Relaxed structures: amorphous Ta1O2.14N0.24 on 4H-SiC

The learned potential PET-MAD made the insulator by melting and quenching. DFT then relaxed each cell, the stacks only partly.

A periodic stack with two interfaces, and hydrogen caps where the channel is cut (C120H24N8O70Si120Ta28), relaxed in r2SCAN:
370
Lattice="9.2284 5.328 0 -9.2284 5.328 0 0 0 46.0606" pbc="T T T"
Si 0.01 0.007 0.002
Si -4.615 2.678 0.014
Si -6.13 5.317 0.015
Si 6.16 5.297 0.034
Si -1.558 2.643 0.086
Si -3.104 5.283 0.087
Si -0.011 5.298 0.065
Si 3.083 5.353 0.056
C -1.521 9.7 0.531
C -0.009 1.772 0.641
C 3.05 1.777 0.584
C -7.689 4.458 0.633
C -3.122 7.095 0.577
C 0.01 7.098 0.578
C 3.057 7.137 0.592
C 6.133 7.08 0.633
C -4.628 4.429 0.688
C -1.552 4.422 0.689
C 1.541 4.443 0.65
C 4.619 4.448 0.655
Si 0.005 1.775 2.522
Si 3.07 1.776 2.493
Si -7.69 4.443 2.514
Si -4.619 4.438 2.542
Si -1.54 4.435 2.546
Si 1.538 4.438 2.523
Si 4.617 4.439 2.523
Si -3.086 7.108 2.491
Si 0.003 7.108 2.49
Si 3.069 7.113 2.503
Si 6.145 7.099 2.524
Si -1.532 9.745 2.478
C -1.538 0.888 3.142
C 1.538 0.888 3.142
C -6.152 3.552 3.142
C -3.076 3.552 3.142
C 0 3.552 3.142
C 3.076 3.552 3.142
C 6.152 3.552 3.142
C -4.614 6.216 3.142
C -1.538 6.216 3.142
C 1.538 6.216 3.142
C 4.614 6.216 3.142
C 0 8.88 3.142
Si -1.538 0.888 5.036
Si 1.538 0.888 5.036
Si -6.152 3.552 5.036
Si -3.076 3.552 5.036
Si 0 3.552 5.036
Si 3.076 3.552 5.036
Si 6.152 3.552 5.036
Si -4.614 6.216 5.036
Si -1.538 6.216 5.036
Si 1.538 6.216 5.036
Si 4.614 6.216 5.036
Si 0 8.88 5.036
C -3.076 1.776 5.666
C 0 1.776 5.666
C 3.076 1.776 5.666
C -7.69 4.44 5.666
C -4.614 4.44 5.666
C -1.538 4.44 5.666
C 1.538 4.44 5.666
C 4.614 4.44 5.666
C 7.69 4.44 5.666
C -3.076 7.104 5.666
C 0 7.104 5.666
C 3.076 7.104 5.666
Si -3.076 1.776 7.554
Si 0 1.776 7.554
Si 3.076 1.776 7.554
Si -7.69 4.44 7.554
Si -4.614 4.44 7.554
Si -1.538 4.44 7.554
Si 1.538 4.44 7.554
Si 4.614 4.44 7.554
Si 7.69 4.44 7.554
Si -3.076 7.104 7.554
Si 0 7.104 7.554
Si 3.076 7.104 7.554
C 0 0 8.178
C -4.614 2.664 8.178
C -1.538 2.664 8.178
C 1.538 2.664 8.178
C 4.614 2.664 8.178
C -6.152 5.328 8.178
C -3.076 5.328 8.178
C 0 5.328 8.178
C 3.076 5.328 8.178
C 6.152 5.328 8.178
C -1.538 7.992 8.178
C 1.538 7.992 8.178
Si 0 0 10.071
Si -4.614 2.664 10.071
Si -1.538 2.664 10.071
Si 1.538 2.664 10.071
Si 4.614 2.664 10.071
Si -6.152 5.328 10.071
Si -3.076 5.328 10.071
Si 0 5.328 10.071
Si 3.076 5.328 10.071
Si 6.152 5.328 10.071
Si -1.538 7.992 10.071
Si 1.538 7.992 10.071
C -3.076 1.776 10.702
C 0 1.776 10.702
C 3.076 1.776 10.702
C -7.69 4.44 10.702
C -4.614 4.44 10.702
C -1.538 4.44 10.702
C 1.538 4.44 10.702
C 4.614 4.44 10.702
C 7.69 4.44 10.702
C -3.076 7.104 10.702
C 0 7.104 10.702
C 3.076 7.104 10.702
H -3.076 1.776 11.772
H 0 1.776 11.772
H 3.076 1.776 11.772
H -7.69 4.44 11.772
H -4.614 4.44 11.772
H -1.538 4.44 11.772
H 1.538 4.44 11.772
H 4.614 4.44 11.772
H 7.69 4.44 11.772
H -3.076 7.104 11.772
H 0 7.104 11.772
H 3.076 7.104 11.772
H -3.076 1.776 15.632
H 0 1.776 15.632
H 3.076 1.776 15.632
H -7.69 4.44 15.632
H -4.614 4.44 15.632
H -1.538 4.44 15.632
H 1.538 4.44 15.632
H 4.614 4.44 15.632
H 7.69 4.44 15.632
H -3.076 7.104 15.632
H 0 7.104 15.632
H 3.076 7.104 15.632
C -3.076 1.776 16.702
C 0 1.776 16.702
C 3.076 1.776 16.702
C -7.69 4.44 16.702
C -4.614 4.44 16.702
C -1.538 4.44 16.702
C 1.538 4.44 16.702
C 4.614 4.44 16.702
C 7.69 4.44 16.702
C -3.076 7.104 16.702
C 0 7.104 16.702
C 3.076 7.104 16.702
Si 0 0 17.333
Si -4.614 2.664 17.333
Si -1.538 2.664 17.333
Si 1.538 2.664 17.333
Si 4.614 2.664 17.333
Si -6.152 5.328 17.333
Si -3.076 5.328 17.333
Si 0 5.328 17.333
Si 3.076 5.328 17.333
Si 6.152 5.328 17.333
Si -1.538 7.992 17.333
Si 1.538 7.992 17.333
C 0 0 19.227
C -4.614 2.664 19.227
C -1.538 2.664 19.227
C 1.538 2.664 19.227
C 4.614 2.664 19.227
C -6.152 5.328 19.227
C -3.076 5.328 19.227
C 0 5.328 19.227
C 3.076 5.328 19.227
C 6.152 5.328 19.227
C -1.538 7.992 19.227
C 1.538 7.992 19.227
Si -3.076 1.776 19.85
Si 0 1.776 19.85
Si 3.076 1.776 19.85
Si -7.69 4.44 19.85
Si -4.614 4.44 19.85
Si -1.538 4.44 19.85
Si 1.538 4.44 19.85
Si 4.614 4.44 19.85
Si 7.69 4.44 19.85
Si -3.076 7.104 19.85
Si 0 7.104 19.85
Si 3.076 7.104 19.85
C -3.076 1.776 21.738
C 0 1.776 21.738
C 3.076 1.776 21.738
C -7.69 4.44 21.738
C -4.614 4.44 21.738
C -1.538 4.44 21.738
C 1.538 4.44 21.738
C 4.614 4.44 21.738
C 7.69 4.44 21.738
C -3.076 7.104 21.738
C 0 7.104 21.738
C 3.076 7.104 21.738
Si -1.538 0.888 22.368
Si 1.538 0.888 22.368
Si -6.152 3.552 22.368
Si -3.076 3.552 22.368
Si 0 3.552 22.368
Si 3.076 3.552 22.368
Si 6.152 3.552 22.368
Si -4.614 6.216 22.368
Si -1.538 6.216 22.368
Si 1.538 6.216 22.368
Si 4.614 6.216 22.368
Si 0 8.88 22.368
C -1.538 0.888 24.262
C 1.538 0.888 24.262
C -6.152 3.552 24.262
C -3.076 3.552 24.262
C 0 3.552 24.262
C 3.076 3.552 24.262
C 6.152 3.552 24.262
C -4.614 6.216 24.262
C -1.538 6.216 24.262
C 1.538 6.216 24.262
C 4.614 6.216 24.262
C 0 8.88 24.262
Si 1.529 4.438 24.84
Si -3.076 1.779 24.895
Si 0 1.778 24.914
Si -7.689 4.446 24.924
Si -4.624 4.437 24.908
Si -1.537 4.432 24.882
Si 4.627 4.444 24.873
Si -6.15 7.099 24.906
Si -3.072 7.103 24.904
Si 0.004 7.106 24.88
Si 3.082 7.11 24.854
Si -1.532 9.759 24.918
C 1.524 4.441 26.682
C 0.024 7.104 26.746
C 3.093 7.116 26.709
C -3.066 1.786 26.772
C 0.01 1.785 26.838
C -4.638 4.436 26.812
C -1.53 4.427 26.76
C 4.645 4.46 26.756
C -6.139 7.11 26.816
C -3.062 7.095 26.829
C -1.518 9.737 26.825
C -7.682 4.458 26.863
Si 3.058 5.335 27.198
Si 0.011 5.327 27.344
Si -1.546 2.665 27.43
Si 1.552 2.715 27.387
Si 4.638 2.694 27.369
Si -3.076 5.29 27.364
Si 6.194 5.351 27.431
Si 1.562 7.977 27.366
Si 4.617 7.971 27.434
Si -0.006 0.004 27.476
Si -6.143 5.348 27.52
Si -1.489 7.944 27.462
O 2.939 5.322 28.836
O 4.596 2.894 29.031
O 1.691 2.969 29.004
O -3.054 5.085 28.984
O -0.008 5.352 28.967
O 6.366 5.454 29.037
O 1.714 7.843 28.99
O -0.119 0.1 29.123
O -1.662 2.626 29.105
O -1.348 7.7 29.086
O -6.133 5.439 29.193
N 4.563 7.883 29.177
Ta 3.192 3.591 30.048
Ta 3.099 6.973 30.019
Ta -2.97 3.715 30.347
Ta 7.761 6.028 30.374
Ta -0.757 6.401 30.424
O -1.548 4.703 31.09
N 3.674 5.161 31.117
Ta -6.011 5.542 31.135
O 2.953 2.167 31.223
O 0.883 6.807 31.219
O -2.912 1.934 31.273
O -4.39 4.586 31.274
N 7.02 4.721 31.529
O -1.854 7.33 31.705
O -7.3 4.461 31.761
O 3.355 7.622 31.757
O -0.25 1.159 31.86
Ta 5.221 5.738 32.228
Ta 1.778 7.858 32.933
Ta -1.885 8.761 32.965
O 5.311 3.899 33.094
O -5.423 6.235 33.098
O -0.002 8.329 33.273
O 0.392 3.136 33.441
Ta -0.057 1.164 33.788
O 1.738 6.194 33.816
O 4.961 6.49 33.765
O 7.954 5.07 33.962
Ta -4.94 7.79 34.014
O 2.877 3.706 34.216
O 2.741 8.83 34.228
O -2.88 7.442 34.298
Ta 1.128 4.472 34.444
O -0.753 5.359 34.45
O -7.687 5.909 34.528
O -3.936 4.837 34.826
Ta -5.858 5.072 35.124
Ta -2.329 5.75 35.297
O -0.95 1.959 35.384
O -5.25 6.994 35.644
O 0.871 3.97 36.265
N -2.035 4.363 36.758
Ta -0.75 3.05 36.85
N -6.021 4.547 36.918
O -2.05 6.871 36.856
O -1.292 2.053 38.34
Ta -2.027 5.741 38.411
Ta -5.478 4.6 38.699
O -3.655 4.886 38.872
O -0.52 4.935 39.139
O -6.136 6.192 39.478
O 3.538 8.274 39.496
O -1.256 9.688 39.466
O 5.775 6.351 39.587
O -2.179 7.151 39.642
Ta -1.416 0.837 39.839
O 0.589 7.212 39.848
O 0.428 1.044 39.922
O 1.473 3.529 39.986
O 2.702 5.836 40.075
Ta 2.024 1.89 40.646
Ta 0.908 5.332 40.647
Ta 4.269 6.775 40.55
Ta -0.827 8.153 40.614
N -1.646 1.028 41.843
O 3.263 2.684 41.848
O -0.566 6.504 41.815
O -4.408 2.711 41.876
O 4.668 5.321 41.939
O -2.283 8.746 41.943
O 0.39 9.154 41.858
O -6.16 4.576 42.09
N -0.617 3.909 42.214
O -3.173 5.174 42.177
O 1.157 1.153 42.286
O 1.783 5.005 42.274
Ta 6.382 5.035 42.606
Ta -0.369 2.308 43.06
Ta -4.543 4.207 43.084
Ta -7.777 4.569 43.168
Ta -1.52 5.633 43.217
Ta 2.846 3.778 43.394
N 1.409 2.862 44.279
O -1.619 7.373 44.318
O 0.146 0.117 44.402
O -4.573 2.84 44.45
O 4.336 2.909 44.4
O -6.04 5.181 44.415
O 6.247 5.246 44.448
O 1.492 8.359 44.357
O -1.543 2.553 44.509
O -3.111 5.087 44.51
O -0.198 5.192 44.512
O 3.136 5.333 44.498
Si -1.559 7.852 45.911
Si 1.5 2.686 46.021
Si 4.564 2.698 46.016
Si 1.525 8.041 46.001

A periodic stack with two interfaces, and hydrogen caps where the channel is cut (C120H24N8O70Si120Ta28), relaxed in r2SCAN:
370
Lattice="9.2284 5.328 0 -9.2284 5.328 0 0 0 45.1607" pbc="T T T"
Si 0.006 0.015 0.005
Si -1.516 2.65 0.028
Si -6.134 5.316 0.02
Si -3.047 5.31 0.029
Si 3.089 5.311 0
Si 6.164 5.326 0.046
Si -1.532 7.963 0.003
C -3.071 1.776 0.632
C 0.028 1.782 0.634
C -7.687 4.446 0.614
C -4.597 4.423 0.611
C -1.517 4.421 0.644
C 1.547 4.441 0.606
C 4.629 4.436 0.635
C -6.143 7.087 0.621
C -3.082 7.1 0.62
C 0.021 7.105 0.609
C 3.071 7.086 0.625
C -1.529 9.752 0.598
Si -3.079 1.778 2.519
Si 0.009 1.779 2.516
Si -7.691 4.442 2.51
Si -4.609 4.435 2.511
Si -1.532 4.434 2.519
Si 1.538 4.441 2.506
Si 4.618 4.439 2.518
Si -6.151 7.098 2.511
Si -3.08 7.105 2.51
Si 0.007 7.104 2.505
Si 3.073 7.097 2.511
Si -1.537 9.762 2.509
C -1.538 0.888 3.142
C 1.538 0.888 3.142
C -6.152 3.552 3.142
C -3.076 3.552 3.142
C 0 3.552 3.142
C 3.076 3.552 3.142
C 6.152 3.552 3.142
C -4.614 6.216 3.142
C -1.538 6.216 3.142
C 1.538 6.216 3.142
C 4.614 6.216 3.142
C 0 8.88 3.142
Si -1.538 0.888 5.036
Si 1.538 0.888 5.036
Si -6.152 3.552 5.036
Si -3.076 3.552 5.036
Si 0 3.552 5.036
Si 3.076 3.552 5.036
Si 6.152 3.552 5.036
Si -4.614 6.216 5.036
Si -1.538 6.216 5.036
Si 1.538 6.216 5.036
Si 4.614 6.216 5.036
Si 0 8.88 5.036
C -3.076 1.776 5.666
C 0 1.776 5.666
C 3.076 1.776 5.666
C -7.69 4.44 5.666
C -4.614 4.44 5.666
C -1.538 4.44 5.666
C 1.538 4.44 5.666
C 4.614 4.44 5.666
C 7.69 4.44 5.666
C -3.076 7.104 5.666
C 0 7.104 5.666
C 3.076 7.104 5.666
Si -3.076 1.776 7.554
Si 0 1.776 7.554
Si 3.076 1.776 7.554
Si -7.69 4.44 7.554
Si -4.614 4.44 7.554
Si -1.538 4.44 7.554
Si 1.538 4.44 7.554
Si 4.614 4.44 7.554
Si 7.69 4.44 7.554
Si -3.076 7.104 7.554
Si 0 7.104 7.554
Si 3.076 7.104 7.554
C 0 0 8.178
C -4.614 2.664 8.178
C -1.538 2.664 8.178
C 1.538 2.664 8.178
C 4.614 2.664 8.178
C -6.152 5.328 8.178
C -3.076 5.328 8.178
C 0 5.328 8.178
C 3.076 5.328 8.178
C 6.152 5.328 8.178
C -1.538 7.992 8.178
C 1.538 7.992 8.178
Si 0 0 10.071
Si -4.614 2.664 10.071
Si -1.538 2.664 10.071
Si 1.538 2.664 10.071
Si 4.614 2.664 10.071
Si -6.152 5.328 10.071
Si -3.076 5.328 10.071
Si 0 5.328 10.071
Si 3.076 5.328 10.071
Si 6.152 5.328 10.071
Si -1.538 7.992 10.071
Si 1.538 7.992 10.071
C -3.076 1.776 10.702
C 0 1.776 10.702
C 3.076 1.776 10.702
C -7.69 4.44 10.702
C -4.614 4.44 10.702
C -1.538 4.44 10.702
C 1.538 4.44 10.702
C 4.614 4.44 10.702
C 7.69 4.44 10.702
C -3.076 7.104 10.702
C 0 7.104 10.702
C 3.076 7.104 10.702
H -3.076 1.776 11.772
H 0 1.776 11.772
H 3.076 1.776 11.772
H -7.69 4.44 11.772
H -4.614 4.44 11.772
H -1.538 4.44 11.772
H 1.538 4.44 11.772
H 4.614 4.44 11.772
H 7.69 4.44 11.772
H -3.076 7.104 11.772
H 0 7.104 11.772
H 3.076 7.104 11.772
H -3.076 1.776 15.632
H 0 1.776 15.632
H 3.076 1.776 15.632
H -7.69 4.44 15.632
H -4.614 4.44 15.632
H -1.538 4.44 15.632
H 1.538 4.44 15.632
H 4.614 4.44 15.632
H 7.69 4.44 15.632
H -3.076 7.104 15.632
H 0 7.104 15.632
H 3.076 7.104 15.632
C -3.076 1.776 16.702
C 0 1.776 16.702
C 3.076 1.776 16.702
C -7.69 4.44 16.702
C -4.614 4.44 16.702
C -1.538 4.44 16.702
C 1.538 4.44 16.702
C 4.614 4.44 16.702
C 7.69 4.44 16.702
C -3.076 7.104 16.702
C 0 7.104 16.702
C 3.076 7.104 16.702
Si 0 0 17.333
Si -4.614 2.664 17.333
Si -1.538 2.664 17.333
Si 1.538 2.664 17.333
Si 4.614 2.664 17.333
Si -6.152 5.328 17.333
Si -3.076 5.328 17.333
Si 0 5.328 17.333
Si 3.076 5.328 17.333
Si 6.152 5.328 17.333
Si -1.538 7.992 17.333
Si 1.538 7.992 17.333
C 0 0 19.227
C -4.614 2.664 19.227
C -1.538 2.664 19.227
C 1.538 2.664 19.227
C 4.614 2.664 19.227
C -6.152 5.328 19.227
C -3.076 5.328 19.227
C 0 5.328 19.227
C 3.076 5.328 19.227
C 6.152 5.328 19.227
C -1.538 7.992 19.227
C 1.538 7.992 19.227
Si -3.076 1.776 19.85
Si 0 1.776 19.85
Si 3.076 1.776 19.85
Si -7.69 4.44 19.85
Si -4.614 4.44 19.85
Si -1.538 4.44 19.85
Si 1.538 4.44 19.85
Si 4.614 4.44 19.85
Si 7.69 4.44 19.85
Si -3.076 7.104 19.85
Si 0 7.104 19.85
Si 3.076 7.104 19.85
C -3.076 1.776 21.738
C 0 1.776 21.738
C 3.076 1.776 21.738
C -7.69 4.44 21.738
C -4.614 4.44 21.738
C -1.538 4.44 21.738
C 1.538 4.44 21.738
C 4.614 4.44 21.738
C 7.69 4.44 21.738
C -3.076 7.104 21.738
C 0 7.104 21.738
C 3.076 7.104 21.738
Si -1.538 0.888 22.369
Si 1.538 0.888 22.369
Si -6.152 3.552 22.369
Si -3.076 3.552 22.369
Si 0 3.552 22.369
Si 3.076 3.552 22.369
Si 6.152 3.552 22.369
Si -4.614 6.216 22.369
Si -1.538 6.216 22.369
Si 1.538 6.216 22.369
Si 4.614 6.216 22.369
Si 0 8.88 22.369
C -1.538 0.888 24.262
C 1.538 0.888 24.262
C -6.152 3.552 24.262
C -3.076 3.552 24.262
C 0 3.552 24.262
C 3.076 3.552 24.262
C 6.152 3.552 24.262
C -4.614 6.216 24.262
C -1.538 6.216 24.262
C 1.538 6.216 24.262
C 4.614 6.216 24.262
C 0 8.88 24.262
Si -0.005 1.775 24.876
Si 3.066 1.776 24.867
Si -4.614 4.439 24.898
Si -1.54 4.441 24.919
Si 1.538 4.448 24.892
Si 4.612 4.439 24.865
Si -3.074 7.103 24.898
Si 0.004 7.1 24.891
Si 3.076 7.109 24.921
Si 6.154 7.1 24.9
Si -1.54 9.763 24.887
Si 1.535 9.766 24.905
C -0.013 1.775 26.74
C 3.035 1.783 26.734
C 4.594 4.431 26.73
C -4.628 4.443 26.774
C -1.546 4.447 26.846
C 1.539 4.465 26.777
C -3.087 7.112 26.807
C 0.006 7.102 26.767
C 6.148 7.083 26.79
C -1.547 9.749 26.761
C 1.522 9.774 26.826
C 3.077 7.122 26.858
Si 4.567 2.662 27.299
Si -1.539 2.639 27.409
Si 1.501 2.684 27.36
Si -6.162 5.349 27.377
Si 3.088 5.326 27.403
Si 6.126 5.279 27.384
Si 9.194 5.342 27.379
Si -1.523 7.984 27.413
Si 1.515 8.002 27.447
Si -4.588 2.679 27.455
Si -3.114 5.338 27.46
Si 0.015 5.35 27.45
O 4.393 2.631 28.959
O 1.297 2.825 28.971
O 3.261 5.224 29.039
O 8.989 5.427 29.006
O -6.105 5.523 29.002
O -1.347 7.883 29.039
O -4.396 2.762 29.071
N 6.07 5.114 29.114
O 1.356 7.988 29.105
N -1.501 2.574 29.177
N -3.302 5.335 29.183
N 0.078 5.405 29.229
Ta 7.468 5.909 30.072
Ta -0.078 3.567 30.154
Ta 0.052 7.114 30.193
Ta 4.258 4.157 30.274
Ta -4.83 6.199 30.256
Ta -3.234 3.721 30.368
O -3.864 7.821 31.148
O -1.573 4.304 31.161
O -2.915 1.839 31.282
O 2.826 3.764 31.33
N -4.585 4.604 31.42
O 7.855 4.841 31.528
O 0.504 2.622 31.648
O -6.259 6.563 31.556
O 5.266 4.864 31.718
O 1.284 6.7 31.666
O -1.176 7.625 31.668
Ta -2.565 8.702 32.358
Ta -6.066 5.029 32.897
Ta 1.984 2.737 32.974
Ta 5.842 6.428 33.049
O 2.392 8.692 33.059
Ta 2.099 6.641 33.392
O 1.854 4.81 33.508
O 3.992 6.584 33.484
O -7.42 6.163 33.582
O 3.696 2.74 33.837
O 6.624 4.902 33.766
N -2.541 2.568 33.908
O -2.871 7.606 33.881
O -4.718 5.371 34.147
O 0.504 2.812 34.361
Ta -4.346 7.07 35.022
Ta -1.17 2.733 35.125
O 1.363 7.247 35.143
O -6.003 6.578 36.035
O 4.88 3.354 36.249
O -0.632 9.354 36.153
O -1.563 1.279 36.253
O -1.391 4.221 36.277
O -3.185 6.231 36.443
Ta 0.821 8.171 36.691
O -7.286 4.334 36.842
O -0.638 6.948 37.241
Ta 8.091 5.236 37.471
Ta -1.803 5.55 37.513
Ta -6.878 6.183 37.59
O 0.467 1.001 37.974
Ta 4.628 3.632 38.025
O 6.403 4.787 38.13
O 2.95 2.707 38.159
O 1.847 7.425 38.276
O 3.708 5.276 38.587
O -0.195 9.162 38.702
O -4.414 2.584 38.815
O -0.193 4.845 38.753
O -5.776 5.469 38.908
O -3.782 7.59 39.011
O -2.989 5.045 39.051
O -1.551 2.706 39.183
Ta 3.31 6.917 39.236
Ta -3.075 3.229 40.064
Ta -0.037 3.713 40.188
Ta -4.455 6.195 40.193
Ta -0.015 8.839 40.526
O 1.621 4.052 41.04
O 1.739 9.257 40.998
O -0.035 1.874 41.11
O -4.57 4.331 41.094
O -0.375 7.101 41.056
O 3.315 7.102 41.14
O -5.774 7.183 41.146
O -1.463 4.378 41.222
O 4.347 4.563 41.346
O 8.006 4.657 41.286
O -3.042 6.644 41.342
N 6.231 7.006 41.312
Ta -1.206 1.089 42.264
Ta 3.074 3.36 42.255
Ta 4.785 6.149 42.319
Ta -6.115 3.615 42.427
Ta -1.551 6.189 42.449
N 4.418 7.846 43.424
O -0.094 0.13 43.538
O 1.724 2.76 43.517
O 4.44 2.752 43.529
O -6.083 5.141 43.516
O 3.218 5.215 43.503
O -0.121 5.386 43.52
O 6.157 5.448 43.53
O -1.536 7.771 43.525
O 1.699 8.158 43.504
O -1.465 2.488 43.559
O -2.876 5.341 43.573
Si 4.609 2.662 45.149
Si 1.555 8 45.147
Si 1.564 2.667 45.15
Si 0.006 5.32 45.151
Si 4.606 7.967 45.152
